Relaxed surfaces of Ta4CoBe (I422)

Miller indices refer to the conventional cell with roughly a = 6.1 Å, c = 4.9 Å. A slab's termination, or an adsorbate's site, needn't be the most stable one. Unless it was free, the lattice is the bulk crystal's, which may come from another functional.

A (110) slab (2 Be, 2 Co and 8 Ta atoms), relaxed in r2SCAN with the first 6 atoms held:
12
Lattice="4.7838 0 0 2.3919 4.3367 0 0 0 22.1793" pbc="T T F"
Ta 3.588 2.168 6.478
Co 2.392 0 6.867
Be 0 0 6.981
Ta 1.196 2.168 7.797
Ta 3.588 0.774 9.143
Ta 3.588 3.562 9.143
Ta 1.196 2.168 10.564
Be 2.392 0 11.248
Co 0 0 11.322
Ta 3.588 2.168 12.26
Ta 1.235 0.797 13.283
Ta 5.941 3.539 13.283

A (110) slab (2 Be, 2 Co and 8 Ta atoms), relaxed in r2SCAN with the first 6 atoms held:
12
Lattice="4.7838 0 0 2.3919 4.3367 0 0 0 22.1793" pbc="T T F"
Ta 1.225 0.799 6.384
Ta 5.951 3.538 6.384
Ta 3.588 2.168 7.417
Co 0 0 8.368
Be 2.392 0 8.368
Ta 1.196 2.168 9.143
Ta 3.599 0.764 10.535
Ta 3.576 3.572 10.535
Ta 1.196 2.168 11.88
Be 0 0 12.703
Co 2.392 0 12.809
Ta 3.588 2.168 13.198
